Relaxed structures: P63/mmc Ti2AlC(0001) on Pm-3m SrMg(111)

4 cells of Ti2AlC(0001) on 1 of SrMg(111), with [2-1-10] along [10-1]; the film is strained by −3.2% and −3.2% in the plane and +1.7% along its normal. The learned potential PET-MAD placed the film on the substrate, for up to three pairs of terminations. DFT then relaxed up to 6 Å on each side of the interface, with the rest of the substrate held and the rest of the film rigid, and the same atoms of each slab alone.

The interface (8 Al, 8 C, 5 Mg, 5 Sr and 16 Ti atoms), relaxed in r2SCAN+rVV10:
42
Lattice="5.9101 0 0 -2.955 5.1183 0 0 0 38.4" pbc="T T F"
Sr 2.956 1.704 6.891
Mg -2.95 5.117 8.259
Sr 0.004 3.409 9.289
Mg 2.961 1.704 10.436
Sr 2.955 5.116 11.739
Mg -0.007 3.414 12.75
Sr 2.942 1.711 14.065
Sr -0.002 3.405 16.522
Mg 2.958 5.108 17.406
Mg 2.954 1.698 17.561
Ti 1.47 0.844 19.974
Ti 4.434 0.843 19.974
Ti -0.003 3.405 19.956
Ti 2.951 3.41 19.974
C 1.47 2.554 21.126
C 4.433 2.554 21.125
C -0.003 5.107 21.126
C 2.952 5.111 21.146
Ti -0.002 1.703 22.314
Ti 2.951 1.699 22.312
Ti -1.477 4.256 22.313
Ti 1.472 4.255 22.314
Al 1.477 0.844 24.612
Al 4.432 0.844 24.612
Al -0.001 3.404 24.612
Al 2.954 3.404 24.612
Ti 0 1.697 26.886
Ti 2.955 1.697 26.886
Ti -1.477 4.256 26.886
Ti 1.478 4.256 26.886
C 1.478 2.549 28.061
C 4.433 2.549 28.061
C 0 5.108 28.061
C 2.955 5.108 28.061
Ti 1.478 0.843 29.246
Ti 4.433 0.843 29.246
Ti 0 3.402 29.246
Ti 2.955 3.402 29.246
Al 0.004 1.694 31.508
Al 2.959 1.694 31.508
Al -1.474 4.253 31.508
Al 1.482 4.253 31.508

The slab of Pm-3m SrMg(111) alone (5 Mg and 5 Sr atoms), relaxed in r2SCAN+rVV10:
10
Lattice="5.9101 0 0 -2.955 5.1183 0 0 0 24" pbc="T T F"
Sr 2.956 1.704 6.79
Mg -2.95 5.117 8.157
Sr 0.004 3.409 9.187
Mg 2.961 1.704 10.334
Sr 2.955 5.116 11.637
Mg 0 3.41 12.793
Sr 2.954 1.704 13.905
Mg 2.948 5.117 15.436
Sr -0.006 3.409 16.392
Mg 2.951 1.701 17.15

The strained slab of P63/mmc Ti2AlC(0001) alone (8 Al, 8 C and 16 Ti atoms), relaxed in r2SCAN+rVV10:
32
Lattice="5.9101 0 0 -2.955 5.1183 0 0 0 25.6" pbc="T T F"
Ti 1.473 0.846 7.02
Ti 4.428 0.846 7.02
Ti -0.004 3.405 7.02
Ti 2.951 3.405 7.02
C 1.476 2.55 8.184
C 4.431 2.55 8.184
C -0.002 5.11 8.184
C 2.953 5.11 8.184
Ti 0 1.697 9.374
Ti 2.955 1.697 9.374
Ti -1.478 4.256 9.374
Ti 1.477 4.256 9.374
Al 1.475 0.845 11.671
Al 4.43 0.845 11.671
Al -0.002 3.404 11.671
Al 2.953 3.404 11.671
Ti -0.001 1.697 13.945
Ti 2.954 1.697 13.945
Ti -1.479 4.256 13.945
Ti 1.476 4.256 13.945
C 1.476 2.55 15.119
C 4.431 2.55 15.119
C -0.001 5.109 15.119
C 2.954 5.109 15.119
Ti 1.477 0.844 16.305
Ti 4.431 0.844 16.305
Ti -0.001 3.403 16.305
Ti 2.954 3.403 16.305
Al 0.002 1.695 18.566
Al 2.958 1.695 18.566
Al -1.475 4.254 18.566
Al 1.48 4.254 18.566

The interface (8 Al, 8 C, 5 Mg, 5 Sr and 16 Ti atoms), relaxed in r2SCAN+rVV10:
42
Lattice="5.9101 0 0 -2.955 5.1183 0 0 0 38.4" pbc="T T F"
Mg -2.948 5.118 7.143
Sr 0.008 3.409 7.978
Mg 2.962 1.701 8.994
Sr -2.953 5.117 10.434
Mg 0.005 3.413 11.577
Sr 2.97 1.698 12.951
Mg -2.935 5.107 13.686
Sr 0 3.409 15.373
Sr 2.951 5.115 16.943
Mg 2.948 1.704 17.142
Ti 4.424 0.849 19.745
Ti 1.466 0.85 19.749
Ti -0.009 3.408 19.656
Ti 2.943 3.41 19.749
C 1.458 2.561 20.883
C 4.431 2.56 20.88
C -0.009 5.106 20.88
C 2.944 5.116 20.913
Ti -0.011 1.709 22.073
Ti 2.945 1.703 22.076
Ti -1.483 4.259 22.071
Ti 1.462 4.259 22.073
Al 1.469 0.849 24.371
Al 4.424 0.849 24.371
Al -0.009 3.408 24.371
Al 2.946 3.408 24.371
Ti -0.007 1.701 26.645
Ti 2.948 1.701 26.645
Ti -1.485 4.261 26.645
Ti 1.47 4.261 26.645
C 1.47 2.554 27.82
C 4.425 2.554 27.82
C -0.007 5.113 27.82
C 2.948 5.113 27.82
Ti 1.47 0.848 29.005
Ti 4.425 0.848 29.005
Ti -0.007 3.407 29.005
Ti 2.948 3.407 29.005
Al -0.004 1.699 31.267
Al 2.951 1.699 31.267
Al -1.481 4.258 31.267
Al 1.474 4.258 31.267

The slab of Pm-3m SrMg(111) alone (5 Mg and 5 Sr atoms), relaxed in r2SCAN+rVV10:
10
Lattice="5.9101 0 0 -2.955 5.1183 0 0 0 24" pbc="T T F"
Mg -2.948 5.118 6.76
Sr 0.008 3.409 7.595
Mg 2.962 1.701 8.611
Sr -2.953 5.117 10.05
Mg 0.005 3.413 11.194
Sr 2.961 1.705 12.314
Mg -0.002 0.004 13.707
Sr -0.001 3.416 14.776
Mg 2.957 1.71 15.83
Sr -0.002 0.006 17.256

The interface (8 Al, 8 C, 5 Mg, 5 Sr and 16 Ti atoms), relaxed in r2SCAN+rVV10:
42
Lattice="5.9101 0 0 -2.955 5.1183 0 0 0 38.4" pbc="T T F"
Sr 2.956 1.704 7.019
Mg -2.95 5.117 8.386
Sr 0.004 3.409 9.416
Mg 2.961 1.704 10.563
Sr 2.955 5.116 11.866
Mg -0.012 3.428 12.89
Sr 2.939 1.73 14.165
Sr 0.037 3.472 16.727
Mg 0.047 0.067 17.275
Mg 2.998 1.774 17.516
Al 1.495 0.931 19.802
Al 4.51 0.932 19.798
Al 3.004 3.523 19.798
Al 0.046 3.512 19.947
Ti 0.053 0.088 22.104
Ti 3.01 0.098 22.125
Ti -1.429 2.643 22.125
Ti 1.536 2.645 22.122
C 0.054 1.794 23.294
C 3.008 1.796 23.308
C -1.424 4.355 23.293
C 1.532 4.354 23.294
Ti 1.527 0.941 24.471
Ti 4.489 0.941 24.472
Ti 0.053 3.502 24.47
Ti 3.008 3.505 24.471
Al 0.051 0.091 26.767
Al 3.006 0.091 26.767
Al -1.426 2.65 26.767
Al 1.529 2.65 26.767
Ti 1.533 0.946 29.044
Ti 4.488 0.946 29.044
Ti 0.056 3.505 29.044
Ti 3.011 3.505 29.044
C 0.056 1.798 30.215
C 3.011 1.798 30.215
C -1.421 4.357 30.215
C 1.534 4.357 30.215
Ti 0.055 0.091 31.402
Ti 3.01 0.091 31.402
Ti -1.423 2.65 31.402
Ti 1.532 2.65 31.402

The strained slab of P63/mmc Ti2AlC(0001) alone (8 Al, 8 C and 16 Ti atoms), relaxed in r2SCAN+rVV10:
32
Lattice="5.9101 0 0 -2.955 5.1183 0 0 0 25.6" pbc="T T F"
Al 1.532 0.958 7.019
Al 4.487 0.958 7.018
Al 0.055 3.517 7.019
Al 3.01 3.517 7.019
Ti 0.059 0.103 9.283
Ti 3.014 0.103 9.283
Ti -1.419 2.662 9.283
Ti 1.536 2.662 9.283
C 0.058 1.809 10.466
C 3.013 1.809 10.466
C -1.419 4.368 10.466
C 1.536 4.368 10.466
Ti 1.535 0.956 11.633
Ti 4.49 0.956 11.633
Ti 0.058 3.515 11.633
Ti 3.013 3.515 11.633
Al 0.055 0.104 13.931
Al 3.011 0.104 13.931
Al -1.422 2.663 13.931
Al 1.533 2.663 13.931
Ti 1.537 0.959 16.208
Ti 4.492 0.959 16.208
Ti 0.06 3.518 16.208
Ti 3.015 3.518 16.208
C 0.061 1.811 17.379
C 3.016 1.811 17.379
C -1.417 4.37 17.379
C 1.538 4.37 17.379
Ti 0.059 0.104 18.566
Ti 3.014 0.104 18.566
Ti -1.419 2.663 18.566
Ti 1.536 2.663 18.566
